Relaxed crystal structures

HfTe8Cl6 (P-1), relaxed in r2SCAN+rVV10:
{"group": "P-1", "cell": {"a": 6.923, "b": 8.676, "c": 16.911, "alpha": 104.14, "beta": 98.94, "gamma": 93.81}, "sites": [["Hf", "1a", 0, 0, 0], ["Hf", "1b", 0, 0, 0.5], ["Te", "2i", 0.2036, 0.4526, 0.2286], ["Te", "2i", 0.2216, 0.6731, 0.6719], ["Te", "2i", 0.2841, 0.5072, 0.8954], ["Te", "2i", 0.2682, 0.7081, 0.1634], ["Te", "2i", 0.3365, 0.2442, 0.7765], ["Te", "2i", 0.3603, 0.586, 0.3945], ["Te", "2i", 0.4495, 0.7327, 0.8253], ["Te", "2i", 0.4513, 0.285, 0.4004], ["Cl", "2i", 0.0013, 0.0592, 0.1484], ["Cl", "2i", 0.0607, 0.2799, 0.4924], ["Cl", "2i", 0.1093, 0.9066, 0.3675], ["Cl", "2i", 0.1711, 0.2672, 0.0164], ["Cl", "2i", 0.3158, 0.8905, 0.0221], ["Cl", "2i", 0.3382, 0.022, 0.5738]]}

HfW3Cl10 (R-3), relaxed in r2SCAN+rVV10:
{"group": "R-3", "cell": {"a": 8.985, "c": 34.298}, "sites": [["Hf", "6c", 0, 0, 0.2139], ["W", "18f", 0.1879, 0.132, 0.0309], ["Cl", "18f", 0.3605, 0.2539, -0.0302], ["Cl", "6c", 0, 0, 0.0891], ["Cl", "18f", 0.4438, 0.3297, 0.0689], ["Cl", "18f", 0.2063, 0.2455, 0.1825]]}

HfW3Cl10 (C2/m), relaxed in r2SCAN+rVV10:
{"group": "C2/m", "cell": {"a": 15.062, "b": 9.272, "c": 11.547, "beta": 109.76}, "sites": [["Hf", "4i", 0.2281, 0, 0.1481], ["W", "4i", 0.0988, 0, 0.4408], ["W", "8j", 0.0595, 0.1401, 0.6124], ["Cl", "4i", 0.0184, 0, 0.7701], ["Cl", "4i", 0.2093, 0, 0.6574], ["Cl", "4i", 0.2418, 0, 0.379], ["Cl", "4i", 0.2547, 0, 0.9612], ["Cl", "8j", 0.0948, 0.2693, 0.4425], ["Cl", "8j", 0.1229, 0.1931, 0.1134], ["Cl", "8j", 0.129, 0.3221, 0.7731]]}

HfW3Cl10 (C2/m), relaxed in r2SCAN+rVV10:
{"group": "C2/m", "cell": {"a": 15.043, "b": 9.38, "c": 12.48, "beta": 116.92}, "sites": [["Hf", "4i", 0.785, 0, 0.3468], ["W", "4i", 0.9688, 0, 0.1266], ["W", "8j", 0.0943, 0.1385, 0.0754], ["Cl", "4i", 0.1519, 0, 0.2657], ["Cl", "4i", 0.2108, 0, 0.0242], ["Cl", "8j", 0.9701, 0.2664, 0.1213], ["Cl", "4i", 0.9392, 0, 0.3054], ["Cl", "8j", 0.2273, 0.319, 0.1655], ["Cl", "4i", 0.6258, 0, 0.3353], ["Cl", "8j", 0.3538, 0.3102, 0.4782]]}

HfMo3Cl10 (C2/m), relaxed in r2SCAN+rVV10:
{"group": "C2/m", "cell": {"a": 15.042, "b": 9.382, "c": 12.452, "beta": 116.97}, "sites": [["Hf", "4i", 0.7849, 0, 0.3462], ["Mo", "4i", 0.9694, 0, 0.1268], ["Mo", "8j", 0.0941, 0.1379, 0.075], ["Cl", "4i", 0.1512, 0, 0.2641], ["Cl", "4i", 0.2088, 0, 0.0231], ["Cl", "8j", 0.9708, 0.264, 0.121], ["Cl", "4i", 0.9393, 0, 0.3059], ["Cl", "8j", 0.2272, 0.3189, 0.1651], ["Cl", "4i", 0.6253, 0, 0.3341], ["Cl", "8j", 0.3534, 0.3103, 0.4784]]}

HfW3Cl10 (Pnnm), relaxed in r2SCAN+rVV10:
{"group": "Pnnm", "cell": {"a": 13.808, "b": 14.791, "c": 9.264}, "sites": [["Hf", "4g", 0.2946, 0.1304, 0.5], ["W", "4g", 0.0944, 0.9127, 0], ["W", "8h", 0.0665, 0.0623, 0.1402], ["Cl", "4g", 0.2185, 1.0364, 0], ["Cl", "4g", 0.0368, 0.2029, 0], ["Cl", "8h", 0.0901, 0.9159, 0.2697], ["Cl", "4g", 0.231, 0.8056, 0], ["Cl", "8h", 0.1491, 0.1556, 0.3228], ["Cl", "4g", 0.2751, 0.9736, 0.5], ["Cl", "8h", 0.4019, 0.1425, 0.3061]]}
